Relaxed structures from a DFT study of these cases:
- PCl3 adsorbed on Si(100)-(2×1), with one H on each dimer atom
- the reaction Si-H* + PCl3 → Si-Cl* + PHCl2 on Si(100)-(2×1), with one H on each dimer atom
- the reaction PCl3 → PCl2* + Cl* on Si(100)-(2×1), with one H on each dimer atom
- the reaction PCl3 → PCl2* + Cl* (opening one of the surface's Si-Si bonds) on Si(100)-(2×1), with one H on each dimer atom

They can include metastable forms and reference structures, such as a clean host or a free molecule. Learned potentials proposed many of the starting structures, and made any amorphous part.

A slab (Cl3H24PSi56), relaxed in r2SCAN+rVV10 with the first 32 atoms held:
84
Lattice="10.8715 0 0 0 10.8715 0 0 0 27.5" pbc="T T F"
H 0.806 0.806 6.006
H 6.239 0.804 6
H 1.912 1.912 6.006
H 7.35 1.914 6
H 3.524 3.524 6.006
H 8.957 3.522 6
H 4.63 4.63 6.006
H 10.068 4.632 6
H 0.804 6.239 6
H 6.242 6.242 6.006
H 7.348 7.348 6.006
H 1.914 7.35 6
H 3.522 8.957 6
H 8.959 8.959 6.006
H 4.632 10.068 6
H 10.066 10.066 6.006
Si 0 0 6.928
Si 5.436 0 6.928
Si 2.718 2.718 6.928
Si 8.154 2.718 6.928
Si 0 5.436 6.928
Si 5.436 5.436 6.928
Si 2.718 8.154 6.928
Si 8.154 8.154 6.928
Si 4.077 1.359 8.287
Si 9.513 1.359 8.287
Si 1.359 4.077 8.287
Si 6.795 4.077 8.287
Si 4.077 6.795 8.287
Si 9.513 6.795 8.287
Si 1.359 9.513 8.287
Si 6.795 9.513 8.287
Si 8.132 0.023 9.644
Si 5.459 2.696 9.644
Si 10.849 2.741 9.643
Si 8.177 5.413 9.643
Si 2.695 5.46 9.644
Si 0.024 8.13 9.645
Si 5.412 8.177 9.643
Si 2.741 10.848 9.643
Si 1.359 1.358 10.916
Si 4.077 4.079 10.919
Si 6.794 6.795 10.916
Si 9.514 9.513 10.919
Si 6.796 1.36 11.084
Si 9.515 4.079 11.083
Si 1.359 6.795 11.087
Si 4.074 9.51 11.084
Si 0.003 0 12.237
Si 2.717 2.717 12.23
Si 5.436 5.438 12.236
Si 8.153 8.153 12.23
Si 8.157 2.721 12.483
Si 0 5.436 12.488
Si 2.717 8.152 12.492
Si 5.434 10.869 12.478
Si 9.592 1.288 13.725
Si 4 1.431 13.718
Si 1.435 3.997 13.726
Si 6.724 4.156 13.725
Si 4.154 6.72 13.734
Si 9.432 6.87 13.726
Si 6.867 9.436 13.718
Si 1.284 9.59 13.735
Si 2.216 0.509 14.948
Si 4.939 3.213 14.936
Si 3.238 4.911 14.932
Si 5.945 7.652 14.948
Si 10.346 8.674 14.932
Si 8.649 10.375 14.936
Si 0.51 2.21 14.951
Si 7.645 5.945 14.951
H 2.609 0.137 16.339
H 0.132 2.589 16.345
H 5.309 2.839 16.333
H 2.873 5.248 16.338
H 8.025 5.568 16.345
H 5.572 8.044 16.338
H 10.683 8.31 16.339
H 8.275 10.745 16.332
P 2.157 7.592 17.642
Cl 0.761 6.196 18.232
Cl 3.781 6.983 18.751
Cl 1.549 9.217 18.75

A slab (Cl3H24PSi56), relaxed in r2SCAN+rVV10 with the first 32 atoms held:
84
Lattice="10.8715 0 0 0 10.8715 0 0 0 27.5" pbc="T T F"
H 0.806 0.806 6.006
H 6.239 0.804 6
H 1.912 1.912 6.006
H 7.35 1.914 6
H 3.524 3.524 6.006
H 8.957 3.522 6
H 4.63 4.63 6.006
H 10.068 4.632 6
H 0.804 6.239 6
H 6.242 6.242 6.006
H 7.348 7.348 6.006
H 1.914 7.35 6
H 3.522 8.957 6
H 8.959 8.959 6.006
H 4.632 10.068 6
H 10.066 10.066 6.006
Si 0 0 6.928
Si 5.436 0 6.928
Si 2.718 2.718 6.928
Si 8.154 2.718 6.928
Si 0 5.436 6.928
Si 5.436 5.436 6.928
Si 2.718 8.154 6.928
Si 8.154 8.154 6.928
Si 4.077 1.359 8.287
Si 9.513 1.359 8.287
Si 1.359 4.077 8.287
Si 6.795 4.077 8.287
Si 4.077 6.795 8.287
Si 9.513 6.795 8.287
Si 1.359 9.513 8.287
Si 6.795 9.513 8.287
Si 8.13 0.024 9.644
Si 5.456 2.695 9.644
Si 10.849 2.741 9.645
Si 8.18 5.412 9.642
Si 2.695 5.459 9.644
Si 0.024 8.128 9.643
Si 5.413 8.178 9.644
Si 2.741 10.851 9.644
Si 1.361 1.362 10.921
Si 4.074 4.075 10.921
Si 6.798 6.795 10.913
Si 9.512 9.51 10.914
Si 6.792 1.359 11.084
Si 9.514 4.078 11.085
Si 1.358 6.793 11.085
Si 4.077 9.516 11.084
Si 2.713 2.723 12.245
Si 5.443 5.433 12.226
Si 8.153 8.154 12.232
Si 0.003 10.865 12.226
Si 5.434 0.003 12.488
Si 8.152 2.719 12.481
Si 0 5.436 12.491
Si 2.717 8.156 12.481
Si 9.585 1.275 13.708
Si 3.998 1.438 13.733
Si 1.43 4.006 13.747
Si 6.72 4.154 13.726
Si 4.161 6.722 13.707
Si 9.435 6.873 13.727
Si 6.871 9.437 13.725
Si 1.282 9.588 13.726
Si 2.208 0.504 14.95
Si 0.495 2.196 14.934
Si 4.932 3.228 14.95
Si 3.24 4.941 14.934
Si 7.645 5.945 14.945
Si 5.942 7.647 14.941
Si 10.362 8.662 14.945
Si 8.661 10.366 14.941
H 2.578 0.129 16.347
H 0.066 2.529 16.324
H 5.307 2.858 16.346
H 2.906 5.371 16.324
H 8.022 5.57 16.339
H 5.555 8.021 16.333
H 10.738 8.286 16.339
H 8.286 10.753 16.333
P 0.514 4.92 17.73
Cl 1.865 3.571 18.51
Cl 9.69 4.374 18.758
Cl 1.056 6.617 18.76

A slab (Cl3H24PSi56), relaxed in r2SCAN+rVV10 with the first 32 atoms held:
84
Lattice="10.8715 0 0 0 10.8715 0 0 0 27.5" pbc="T T F"
H 0.806 0.806 6.006
H 6.239 0.804 6
H 1.912 1.912 6.006
H 7.35 1.914 6
H 3.524 3.524 6.006
H 8.957 3.522 6
H 4.63 4.63 6.006
H 10.068 4.632 6
H 0.804 6.239 6
H 6.242 6.242 6.006
H 7.348 7.348 6.006
H 1.914 7.35 6
H 3.522 8.957 6
H 8.959 8.959 6.006
H 4.632 10.068 6
H 10.066 10.066 6.006
Si 0 0 6.928
Si 5.436 0 6.928
Si 2.718 2.718 6.928
Si 8.154 2.718 6.928
Si 0 5.436 6.928
Si 5.436 5.436 6.928
Si 2.718 8.154 6.928
Si 8.154 8.154 6.928
Si 4.077 1.359 8.287
Si 9.513 1.359 8.287
Si 1.359 4.077 8.287
Si 6.795 4.077 8.287
Si 4.077 6.795 8.287
Si 9.513 6.795 8.287
Si 1.359 9.513 8.287
Si 6.795 9.513 8.287
Si 8.131 0.024 9.643
Si 5.46 2.695 9.643
Si 10.848 2.741 9.645
Si 8.177 5.412 9.644
Si 2.695 5.459 9.643
Si 0.023 8.131 9.643
Si 5.413 8.176 9.644
Si 2.74 10.849 9.644
Si 1.357 1.359 10.919
Si 4.078 4.077 10.916
Si 6.795 6.793 10.919
Si 9.513 9.514 10.916
Si 6.798 1.362 11.083
Si 9.513 4.077 11.087
Si 1.357 6.793 11.083
Si 4.076 9.512 11.084
Si 10.869 0 12.236
Si 2.719 2.719 12.23
Si 5.436 5.433 12.236
Si 8.155 8.155 12.23
Si 5.438 0.003 12.478
Si 8.155 2.719 12.491
Si 0 5.436 12.488
Si 2.715 8.15 12.483
Si 9.588 1.282 13.733
Si 4.005 1.436 13.717
Si 1.44 4.002 13.726
Si 6.718 4.152 13.733
Si 4.149 6.716 13.724
Si 9.437 6.876 13.726
Si 6.872 9.441 13.718
Si 1.28 9.584 13.724
Si 2.224 0.496 14.935
Si 0.526 2.198 14.931
Si 4.927 3.22 14.948
Si 7.634 5.961 14.931
Si 5.932 7.659 14.935
Si 8.656 10.363 14.948
Si 3.227 4.927 14.951
Si 10.363 8.662 14.951
H 2.598 0.126 16.332
H 0.188 2.563 16.338
H 5.3 2.827 16.338
H 2.847 5.305 16.344
H 7.998 5.623 16.337
H 5.562 8.033 16.332
H 10.741 8.282 16.344
H 8.264 10.736 16.338
P 8.719 3.283 17.639
Cl 10.115 4.683 18.22
Cl 7.096 3.894 18.748
Cl 9.331 1.664 18.753

A slab (Cl3H24PSi56), relaxed in r2SCAN+rVV10 with the first 32 atoms held:
84
Lattice="10.8715 0 0 0 10.8715 0 0 0 27.5" pbc="T T F"
H 0.806 0.806 6.006
H 6.239 0.804 6
H 1.912 1.912 6.006
H 7.35 1.914 6
H 3.524 3.524 6.006
H 8.957 3.522 6
H 4.63 4.63 6.006
H 10.068 4.632 6
H 0.804 6.239 6
H 6.242 6.242 6.006
H 7.348 7.348 6.006
H 1.914 7.35 6
H 3.522 8.957 6
H 8.959 8.959 6.006
H 4.632 10.068 6
H 10.066 10.066 6.006
Si 0 0 6.928
Si 5.436 0 6.928
Si 2.718 2.718 6.928
Si 8.154 2.718 6.928
Si 0 5.436 6.928
Si 5.436 5.436 6.928
Si 2.718 8.154 6.928
Si 8.154 8.154 6.928
Si 4.077 1.359 8.287
Si 9.513 1.359 8.287
Si 1.359 4.077 8.287
Si 6.795 4.077 8.287
Si 4.077 6.795 8.287
Si 9.513 6.795 8.287
Si 1.359 9.513 8.287
Si 6.795 9.513 8.287
Si 8.13 0.024 9.644
Si 5.457 2.695 9.644
Si 10.849 2.741 9.644
Si 8.18 5.412 9.643
Si 2.695 5.459 9.644
Si 0.024 8.128 9.643
Si 5.413 8.178 9.643
Si 2.741 10.851 9.644
Si 1.36 1.362 10.92
Si 4.075 4.076 10.92
Si 6.798 6.796 10.914
Si 9.512 9.51 10.914
Si 6.792 1.359 11.084
Si 9.515 4.078 11.086
Si 1.359 6.793 11.086
Si 4.077 9.515 11.084
Si 2.714 2.723 12.242
Si 5.442 5.434 12.226
Si 8.154 8.154 12.233
Si 0.002 10.866 12.226
Si 5.435 0.002 12.489
Si 8.152 2.718 12.481
Si 0 5.436 12.491
Si 2.718 8.155 12.481
Si 9.586 1.275 13.71
Si 3.998 1.438 13.73
Si 1.433 4.004 13.744
Si 6.72 4.154 13.724
Si 4.162 6.722 13.71
Si 9.435 6.873 13.727
Si 6.872 9.436 13.727
Si 1.282 9.588 13.724
Si 2.209 0.504 14.946
Si 0.496 2.198 14.937
Si 4.932 3.228 14.946
Si 3.239 4.94 14.937
Si 7.647 5.943 14.946
Si 5.943 7.645 14.943
Si 10.365 8.661 14.946
Si 8.662 10.365 14.943
H 2.586 0.123 16.339
H 0.066 2.547 16.324
H 5.313 2.851 16.34
H 2.889 5.37 16.324
H 8.024 5.564 16.34
H 5.556 8.02 16.335
H 10.744 8.284 16.34
H 8.287 10.752 16.335
P 2.293 3.139 17.999
Cl 0.884 4.554 18.495
Cl 1.636 1.548 19.123
Cl 3.883 3.782 19.132

A slab (Cl3H24PSi56), relaxed in r2SCAN+rVV10 with the first 32 atoms held:
84
Lattice="10.8715 0 0 0 10.8715 0 0 0 27.5" pbc="T T F"
H 0.806 0.806 6.006
H 6.239 0.804 6
H 1.912 1.912 6.006
H 7.35 1.914 6
H 3.524 3.524 6.006
H 8.957 3.522 6
H 4.63 4.63 6.006
H 10.068 4.632 6
H 0.804 6.239 6
H 6.242 6.242 6.006
H 7.348 7.348 6.006
H 1.914 7.35 6
H 3.522 8.957 6
H 8.959 8.959 6.006
H 4.632 10.068 6
H 10.066 10.066 6.006
Si 0 0 6.928
Si 5.436 0 6.928
Si 2.718 2.718 6.928
Si 8.154 2.718 6.928
Si 0 5.436 6.928
Si 5.436 5.436 6.928
Si 2.718 8.154 6.928
Si 8.154 8.154 6.928
Si 4.077 1.359 8.287
Si 9.513 1.359 8.287
Si 1.359 4.077 8.287
Si 6.795 4.077 8.287
Si 4.077 6.795 8.287
Si 9.513 6.795 8.287
Si 1.359 9.513 8.287
Si 6.795 9.513 8.287
Si 8.13 0.024 9.644
Si 5.459 2.698 9.644
Si 10.848 2.741 9.644
Si 8.175 5.413 9.644
Si 2.695 5.459 9.645
Si 0.026 8.13 9.643
Si 5.413 8.177 9.645
Si 2.742 10.846 9.643
Si 1.359 1.356 10.914
Si 4.078 4.08 10.921
Si 6.792 6.793 10.921
Si 9.516 9.513 10.914
Si 6.795 1.362 11.084
Si 9.51 4.077 11.084
Si 1.361 6.796 11.086
Si 4.076 9.511 11.086
Si 0 0.001 12.233
Si 2.721 2.711 12.226
Si 5.431 5.441 12.245
Si 8.161 8.152 12.226
Si 5.435 0.003 12.481
Si 8.152 2.721 12.488
Si 10.869 5.437 12.481
Si 2.718 8.154 12.492
Si 9.589 1.283 13.725
Si 4 1.435 13.726
Si 1.432 3.993 13.708
Si 6.716 4.156 13.733
Si 4.149 6.724 13.747
Si 9.438 6.872 13.726
Si 6.879 9.441 13.708
Si 1.281 9.591 13.727
Si 2.209 0.508 14.945
Si 0.507 2.212 14.942
Si 4.926 3.223 14.95
Si 3.213 4.914 14.934
Si 7.65 5.946 14.95
Si 5.958 7.659 14.934
Si 10.364 8.663 14.945
Si 8.66 10.365 14.942
H 2.584 0.132 16.34
H 0.133 2.599 16.334
H 5.297 2.847 16.346
H 2.783 5.248 16.324
H 8.025 5.576 16.346
H 5.625 8.09 16.324
H 10.741 8.287 16.339
H 8.273 10.74 16.334
P 3.233 7.634 17.731
Cl 4.586 6.286 18.507
Cl 1.538 7.085 18.761
Cl 3.773 9.33 18.764

A slab (Cl3H24PSi56), relaxed in r2SCAN+rVV10 with the first 32 atoms held:
84
Lattice="10.8715 0 0 0 10.8715 0 0 0 27.5" pbc="T T F"
H 0.806 0.806 6.005
H 6.239 0.804 6
H 1.912 1.912 6.005
H 7.35 1.914 6
H 3.524 3.524 6.005
H 8.957 3.522 6
H 4.63 4.63 6.005
H 10.068 4.632 6
H 0.804 6.239 6
H 6.242 6.242 6.005
H 7.348 7.348 6.005
H 1.914 7.35 6
H 3.522 8.957 6
H 8.959 8.959 6.005
H 4.632 10.068 6
H 10.066 10.066 6.005
Si 0 0 6.928
Si 5.436 0 6.928
Si 2.718 2.718 6.928
Si 8.154 2.718 6.928
Si 0 5.436 6.928
Si 5.436 5.436 6.928
Si 2.718 8.154 6.928
Si 8.154 8.154 6.928
Si 4.077 1.359 8.287
Si 9.513 1.359 8.287
Si 1.359 4.077 8.287
Si 6.795 4.077 8.287
Si 4.077 6.795 8.287
Si 9.513 6.795 8.287
Si 1.359 9.513 8.287
Si 6.795 9.513 8.287
Si 8.149 0.018 9.641
Si 5.435 2.705 9.642
Si 10.846 2.744 9.648
Si 2.701 5.441 9.64
Si 8.182 5.408 9.647
Si 0.013 8.155 9.642
Si 5.417 8.173 9.641
Si 2.743 10.847 9.648
Si 1.358 1.361 10.922
Si 6.799 6.791 10.917
Si 6.794 1.363 11.029
Si 4.044 4.052 10.963
Si 1.356 6.796 11.029
Si 9.537 9.545 10.963
Si 9.516 4.074 11.099
Si 4.083 9.507 11.081
Si 5.433 5.426 12.23
Si 8.164 8.156 12.23
Si 0.039 0.047 12.308
Si 2.672 2.679 12.308
Si 5.477 0.004 12.44
Si 2.714 8.113 12.44
Si 8.118 2.695 12.457
Si 0.024 5.472 12.456
Si 4.064 1.414 13.714
Si 6.717 4.148 13.719
Si 4.153 6.711 13.713
Si 9.442 6.873 13.719
Si 6.879 9.437 13.713
Si 1.304 9.525 13.714
Si 9.531 1.29 13.756
Si 1.428 4.059 13.756
H 9.502 4.087 14.819
Si 7.636 5.954 14.926
Si 5.938 7.652 14.921
Si 10.556 3.034 14.954
Si 4.945 3.219 14.96
Si 3.25 4.933 14.971
Si 10.371 8.645 14.96
Si 8.656 10.34 14.971
Si 2.849 10.74 14.988
H 3.814 9.777 15.591
H 7.98 5.609 16.331
H 5.566 8.024 16.317
H 5.326 2.838 16.352
H 2.907 5.325 16.367
H 10.752 8.265 16.352
H 8.265 10.682 16.367
Cl 1.929 0.789 16.616
P 10.584 3.007 17.269
Cl 8.521 2.778 17.433
Cl 10.81 5.071 17.432
